Relaxed structures: P63/mmc Ti2AlC(0001) on Pa-3 MgSe2(100)

15 cells of Ti2AlC(0001) on 3 of MgSe2(100), with [11-20] along [011]; the film is strained by +3.4% and −0.5% in the plane and −0.7% along its normal. The learned potential PET-MAD placed the film on the substrate, for up to three pairs of terminations. DFT then relaxed up to 6 Å on each side of the interface, with the rest of the substrate held and the rest of the film rigid, and the same atoms of each slab alone.

The interface (30 Al, 30 C, 36 Mg, 72 Se and 60 Ti atoms), relaxed in r2SCAN+rVV10:
228
Lattice="6.4411 6.4411 0 -12.8822 6.4411 0 0 0 44.8" pbc="T T F"
Se -0.71 0.813 6.676
Se -2.513 4.031 6.671
Se 3.928 4.031 6.671
Se -7.151 7.255 6.676
Se -0.71 7.255 6.676
Se -2.513 10.472 6.671
Mg -0.119 3.251 7.602
Mg -9.545 6.468 7.602
Mg -3.104 6.468 7.602
Mg 3.337 6.468 7.602
Mg -6.56 9.692 7.602
Mg -0.119 9.692 7.602
Se -3.907 2.607 7.993
Se 2.534 2.607 7.993
Se -5.755 5.831 7.995
Se 0.686 5.831 7.995
Se -3.907 9.049 7.993
Se -5.755 12.272 7.995
Se -0.709 2.509 10.026
Se -8.953 5.727 10.028
Se -2.512 5.727 10.028
Se 3.929 5.727 10.028
Se -7.15 8.95 10.026
Se -0.709 8.95 10.026
Mg -3.256 3.2 10.619
Mg 3.185 3.2 10.619
Mg -12.848 6.424 10.622
Mg -6.407 6.424 10.622
Mg 0.034 6.424 10.622
Mg -3.256 9.642 10.619
Se -5.755 3.907 11.347
Se 0.686 3.907 11.347
Se -10.348 7.127 11.347
Se -3.907 7.127 11.347
Se 2.534 7.127 11.347
Se -5.755 10.348 11.347
Se -0.686 0.686 13.195
Se -2.534 3.907 13.195
Se 3.907 3.907 13.195
Se -7.127 7.127 13.195
Se -0.686 7.127 13.195
Se -2.534 10.348 13.195
Mg -6.441 3.221 13.881
Mg 0 3.22 13.881
Mg -9.662 6.441 13.881
Mg -3.221 6.441 13.881
Mg 3.221 6.441 13.881
Mg -6.441 9.662 13.881
Se -3.907 2.534 14.567
Se 2.534 2.534 14.567
Se -5.755 5.755 14.567
Se 0.686 5.755 14.567
Se -3.907 8.975 14.567
Se -5.755 12.196 14.567
Se -0.686 2.534 16.415
Se -8.976 5.755 16.415
Se -2.534 5.755 16.415
Se 3.907 5.755 16.415
Se -7.127 8.976 16.415
Se -0.686 8.976 16.415
Mg 0 0 17.102
Mg -3.22 3.22 17.102
Mg 3.22 3.22 17.102
Mg -6.441 6.441 17.102
Mg 0 6.441 17.102
Mg -3.22 9.662 17.102
Se -5.755 3.907 17.788
Se 0.686 3.907 17.788
Se -10.348 7.127 17.788
Se -3.907 7.127 17.788
Se 2.534 7.127 17.788
Se -5.755 10.348 17.788
Se -0.712 0.786 19.531
Se 3.78 3.965 19.633
Se -7.131 7.018 19.615
Se -2.461 10.203 19.647
Se -2.62 3.893 19.792
Se -0.738 7.047 19.958
Mg 0.035 3.281 20.243
Mg -3.373 6.395 20.24
Mg -6.533 9.634 20.23
Mg 0.078 9.614 20.246
Mg -9.602 6.356 20.332
Mg 3.228 6.514 20.434
Se -5.676 12.238 20.716
Se -3.951 8.872 20.945
Se 2.536 2.586 21.137
Se -3.98 2.52 21.197
Se -5.871 5.687 21.154
Se 0.52 5.656 21.47
Se -6.857 9.043 22.65
Se 4.424 6.151 22.691
Se -9.682 5.631 22.859
Mg -12.306 6.522 23.224
Mg -9.038 10.158 23.291
Mg -7.337 6.639 23.427
Mg -4.251 9.73 23.485
Mg -2.684 1.367 24.373
Mg -0.324 5.846 24.362
Se -0.014 2.228 24.925
Se -2.93 3.954 24.979
Se 1.223 7.972 25.003
Se -6.361 4.83 25.074
Se 2.254 4.891 25.096
Se -9.406 8.191 25.11
Se -1.997 8.738 25.058
Se -5.133 7.848 25.181
Se -5.932 11.269 25.159
Ti -1.712 2.369 26.944
Ti -4.722 3.263 26.865
Ti 0.452 4.483 26.941
Ti 2.555 6.672 26.928
Ti -0.455 7.524 26.914
Ti 1.34 1.475 26.963
Ti 3.423 3.619 26.987
Ti -7.749 4.043 26.994
Ti -2.506 5.355 26.964
Ti 5.544 5.831 27.016
Ti -5.61 6.228 27.043
Ti -3.447 8.368 27.045
Ti -6.393 9.239 27.006
Ti -8.561 7.059 27.08
Ti -4.306 11.351 27.093
C -0.006 9.235 28.046
C -0.42 1.07 28.096
C -3.449 1.961 28.056
C 1.725 3.2 28.073
C -1.287 4.075 28.073
C -4.279 4.947 28.065
C 3.853 5.372 28.099
C 0.86 6.222 28.055
C -10.29 6.636 28.125
C -2.149 7.089 28.106
C -8.142 8.777 28.132
C -7.291 5.77 28.171
C -5.168 7.953 28.218
C -3.012 10.067 28.163
C -6.009 10.958 28.19
Ti 0 2.793 29.226
Ti -3.021 3.655 29.22
Ti 2.136 4.938 29.23
Ti -0.847 5.801 29.231
Ti 4.265 7.107 29.226
Ti 1.28 7.953 29.202
Ti -5.992 4.482 29.252
Ti -9.004 5.339 29.293
Ti -12.025 6.247 29.274
Ti -3.856 6.641 29.266
Ti -6.873 7.507 29.3
Ti -9.876 8.376 29.273
Ti -1.704 8.789 29.262
Ti -4.729 9.657 29.318
Ti -7.744 10.515 29.25
Al 1.269 1.521 31.504
Al -1.737 2.38 31.504
Al -4.742 3.239 31.504
Al 3.416 3.668 31.504
Al -7.748 4.097 31.504
Al 0.41 4.527 31.504
Al -2.595 5.386 31.504
Al 5.563 5.815 31.504
Al -5.601 6.244 31.504
Al 2.558 6.674 31.504
Al -8.607 7.103 31.504
Al -0.448 7.533 31.504
Al -3.454 8.391 31.504
Al -6.46 9.25 31.504
Al -4.313 11.397 31.504
Ti -0.012 2.803 33.739
Ti -3.018 3.662 33.739
Ti -6.024 4.521 33.739
Ti 2.135 4.95 33.739
Ti -9.03 5.38 33.739
Ti -0.871 5.809 33.739
Ti -12.036 6.239 33.739
Ti -3.877 6.668 33.739
Ti 4.282 7.097 33.739
Ti -6.883 7.527 33.739
Ti 1.276 7.956 33.739
Ti -9.889 8.386 33.739
Ti -1.73 8.815 33.739
Ti -4.736 9.674 33.739
Ti -7.741 10.533 33.739
C -0.442 1.085 34.876
C -3.447 1.944 34.876
C 1.705 3.232 34.876
C -1.3 4.09 34.876
C -4.306 4.949 34.876
C 3.852 5.379 34.876
C -7.312 5.808 34.876
C 0.847 6.237 34.876
C -10.318 6.667 34.876
C -2.159 7.096 34.876
C -5.165 7.955 34.876
C -8.171 8.814 34.876
C -0.012 9.243 34.876
C -3.018 10.102 34.876
C -6.024 10.961 34.876
Ti 1.279 1.512 36.024
Ti -1.727 2.371 36.024
Ti -4.733 3.23 36.024
Ti 3.426 3.66 36.024
Ti -7.739 4.089 36.024
Ti 0.42 4.518 36.024
Ti -2.586 5.377 36.024
Ti 5.573 5.807 36.024
Ti -5.592 6.236 36.024
Ti 2.567 6.665 36.024
Ti -8.598 7.095 36.024
Ti -0.439 7.524 36.024
Ti -3.445 8.383 36.024
Ti -6.451 9.242 36.024
Ti -4.304 11.389 36.024
Al 0.007 2.794 38.244
Al -2.999 3.653 38.244
Al -6.005 4.511 38.244
Al 2.154 4.941 38.244
Al -9.01 5.37 38.244
Al -0.852 5.8 38.244
Al -12.016 6.229 38.244
Al -3.857 6.658 38.244
Al 4.301 7.088 38.244
Al -6.863 7.517 38.244
Al 1.295 7.947 38.244
Al -9.869 8.376 38.244
Al -1.71 8.806 38.244
Al -4.716 9.664 38.244
Al -7.722 10.523 38.244

The strained slab of P63/mmc Ti2AlC(0001) alone (30 Al, 30 C and 60 Ti atoms), relaxed in r2SCAN+rVV10:
120
Lattice="6.4411 6.4411 0 -12.8822 6.4411 0 0 0 25.6" pbc="T T F"
Ti 1.265 1.454 7.177
Ti -1.741 2.313 7.177
Ti -4.747 3.172 7.177
Ti 3.412 3.602 7.177
Ti -7.753 4.031 7.177
Ti 0.406 4.46 7.177
Ti -2.6 5.319 7.177
Ti 5.559 5.749 7.177
Ti -5.606 6.178 7.177
Ti 2.553 6.607 7.177
Ti -8.611 7.037 7.177
Ti -0.453 7.466 7.177
Ti -3.459 8.325 7.177
Ti -6.465 9.184 7.177
Ti -4.318 11.331 7.177
C -0.453 1.028 8.264
C -3.459 1.887 8.264
C 1.694 3.175 8.264
C -1.312 4.034 8.264
C -4.318 4.893 8.264
C 3.841 5.322 8.264
C -7.324 5.752 8.264
C 0.835 6.181 8.264
C -10.33 6.61 8.264
C -2.171 7.04 8.264
C -5.177 7.899 8.264
C -8.183 8.757 8.264
C -0.024 9.187 8.264
C -3.03 10.046 8.264
C -6.036 10.904 8.264
Ti -0.024 2.747 9.433
Ti -3.03 3.606 9.433
Ti -6.036 4.465 9.433
Ti 2.123 4.894 9.433
Ti -9.042 5.324 9.433
Ti -0.883 5.753 9.433
Ti -12.048 6.183 9.433
Ti -3.889 6.612 9.433
Ti 4.27 7.041 9.433
Ti -6.895 7.471 9.433
Ti 1.264 7.9 9.433
Ti -9.901 8.329 9.433
Ti -1.742 8.759 9.433
Ti -4.748 9.618 9.433
Ti -7.754 10.477 9.433
Al 1.247 1.476 11.682
Al -1.759 2.334 11.682
Al -4.765 3.193 11.682
Al 3.394 3.623 11.682
Al -7.77 4.052 11.682
Al 0.388 4.481 11.682
Al -2.618 5.34 11.682
Al 5.541 5.77 11.682
Al -5.623 6.199 11.682
Al 2.535 6.629 11.682
Al -8.629 7.058 11.682
Al -0.471 7.487 11.682
Al -3.476 8.346 11.682
Al -6.482 9.205 11.682
Al -4.335 11.352 11.682
Ti -0.034 2.758 13.917
Ti -3.04 3.617 13.917
Ti -6.046 4.476 13.917
Ti 2.113 4.905 13.917
Ti -9.052 5.335 13.917
Ti -0.893 5.764 13.917
Ti -12.058 6.193 13.917
Ti -3.899 6.623 13.917
Ti 4.26 7.052 13.917
Ti -6.905 7.482 13.917
Ti 1.254 7.911 13.917
Ti -9.911 8.34 13.917
Ti -1.752 8.77 13.917
Ti -4.758 9.629 13.917
Ti -7.764 10.488 13.917
C -0.464 1.04 15.053
C -3.47 1.898 15.053
C 1.683 3.186 15.053
C -1.323 4.045 15.053
C -4.329 4.904 15.053
C 3.83 5.333 15.053
C -7.334 5.763 15.053
C 0.824 6.192 15.053
C -10.34 6.622 15.053
C -2.181 7.051 15.053
C -5.187 7.91 15.053
C -8.193 8.769 15.053
C -0.034 9.198 15.053
C -3.04 10.057 15.053
C -6.046 10.916 15.053
Ti 1.256 1.467 16.202
Ti -1.749 2.326 16.202
Ti -4.755 3.185 16.202
Ti 3.403 3.614 16.202
Ti -7.761 4.044 16.202
Ti 0.397 4.473 16.202
Ti -2.608 5.332 16.202
Ti 5.55 5.761 16.202
Ti -5.614 6.191 16.202
Ti 2.545 6.62 16.202
Ti -8.62 7.05 16.202
Ti -0.461 7.479 16.202
Ti -3.467 8.338 16.202
Ti -6.473 9.197 16.202
Ti -4.326 11.344 16.202
Al -0.015 2.749 18.421
Al -3.021 3.607 18.421
Al -6.027 4.466 18.421
Al 2.132 4.896 18.421
Al -9.033 5.325 18.421
Al -0.874 5.754 18.421
Al -12.038 6.184 18.421
Al -3.88 6.613 18.421
Al 4.279 7.043 18.421
Al -6.886 7.472 18.421
Al 1.273 7.901 18.421
Al -9.891 8.331 18.421
Al -1.733 8.76 18.421
Al -4.738 9.619 18.421
Al -7.744 10.478 18.421
